Relaxed structures: Pm-3m RbGeI3(110) on F-43m InP(110)

1 cell of RbGeI3(110) on 2 of InP(110), with [001] along [001]; the film is strained by +1.0% and +1.0% in the plane and −0.5% along its normal. The learned potential PET-MAD placed the film on the substrate, for up to three pairs of terminations. DFT then relaxed up to 6 Å on each side of the interface, with the rest of the substrate held and the rest of the film rigid, and the same atoms of each slab alone.

The interface (6 Ge, 18 I, 22 In, 22 P and 6 Rb atoms), relaxed in r2SCAN+rVV10:
74
Lattice="0 5.886 0 -8.3241 0 0 0 0 60.48" pbc="T T F"
P -6.245 4.235 6.83
P -2.083 4.235 6.83
In -4.165 5.468 7.491
In -0.003 5.468 7.491
In -6.24 2.93 9.051
In -2.079 2.93 9.051
P -8.322 1.466 9.151
P -4.16 1.466 9.151
P -6.242 4.383 11.185
P -2.08 4.383 11.185
In -8.322 5.865 11.245
In -4.16 5.865 11.245
P -4.162 1.472 13.291
P 0 1.472 13.291
In -6.243 2.943 13.291
In -2.081 2.943 13.291
In -4.162 0 15.372
In 0 0 15.372
P -6.243 4.415 15.372
P -2.081 4.415 15.372
P -4.162 1.472 17.453
P 0 1.472 17.453
In -6.243 2.943 17.453
In -2.081 2.943 17.453
In -4.162 0 19.534
In 0 0 19.534
P -6.243 4.415 19.534
P -2.081 4.415 19.534
P -4.162 1.472 21.615
P 0 1.472 21.615
In -6.243 2.943 21.615
In -2.081 2.943 21.615
P -6.245 4.396 23.707
P -2.085 4.372 23.738
In -4.155 5.865 23.672
In -0.012 5.862 23.667
P -0.005 1.479 25.747
P -4.168 1.452 25.759
In -6.234 2.944 25.833
In -2.099 2.934 25.895
In -8.319 5.485 27.41
In -4.202 5.553 27.553
P -6.273 4.199 28.048
P -2.078 4.268 28.093
I -4.14 1.501 30.024
Ge -6.562 1.506 31.409
Rb -2.624 4.506 31.72
I -6.957 4.693 31.679
I -1.023 1.664 33.357
I -5.296 1.732 33.828
Ge -2.803 1.688 35.614
Rb -6.965 4.631 35.614
I -2.803 4.631 35.614
I -4.884 1.688 37.662
I -0.722 1.688 37.662
Ge -6.965 1.688 39.711
I -6.965 4.631 39.711
Rb -2.803 4.631 39.711
I -4.884 1.688 41.76
I -0.722 1.688 41.76
Ge -2.803 1.688 43.808
Rb -6.965 4.631 43.808
I -2.803 4.631 43.808
I -4.884 1.688 45.857
I -0.722 1.688 45.857
Ge -6.965 1.688 47.906
I -6.965 4.631 47.906
Rb -2.803 4.631 47.906
I -1.098 1.685 49.728
I -5.147 1.687 50.148
Rb -7.058 4.663 51.607
Ge -2.24 1.831 52.25
I -2.712 4.572 52.172
I -8.243 1.763 53.662

The strained slab of Pm-3m RbGeI3(110) alone (6 Ge, 18 I and 6 Rb atoms), relaxed in r2SCAN+rVV10:
30
Lattice="0 5.886 0 -8.3241 0 0 0 0 38.4" pbc="T T F"
I -4.064 1.75 7.304
Ge -6.36 1.781 8.723
I -6.808 4.54 8.781
Rb -2.871 4.649 9.348
I -0.964 1.663 10.815
I -5.22 1.657 11.23
Ge -2.763 1.665 13.056
Rb -6.925 4.608 13.056
I -2.763 4.608 13.056
I -4.844 1.665 15.105
I -0.682 1.665 15.105
Ge -6.925 1.665 17.153
I -6.925 4.608 17.153
Rb -2.763 4.608 17.153
I -4.844 1.665 19.202
I -0.682 1.665 19.202
Ge -2.763 1.665 21.251
Rb -6.925 4.608 21.251
I -2.763 4.608 21.251
I -4.844 1.665 23.299
I -0.682 1.665 23.299
Ge -6.925 1.665 25.348
I -6.925 4.608 25.348
Rb -2.763 4.608 25.348
I -1.058 1.663 27.17
I -5.107 1.664 27.59
Rb -7.017 4.64 29.05
I -2.672 4.549 29.615
Ge -2.2 1.808 29.692
I -8.203 1.74 31.104
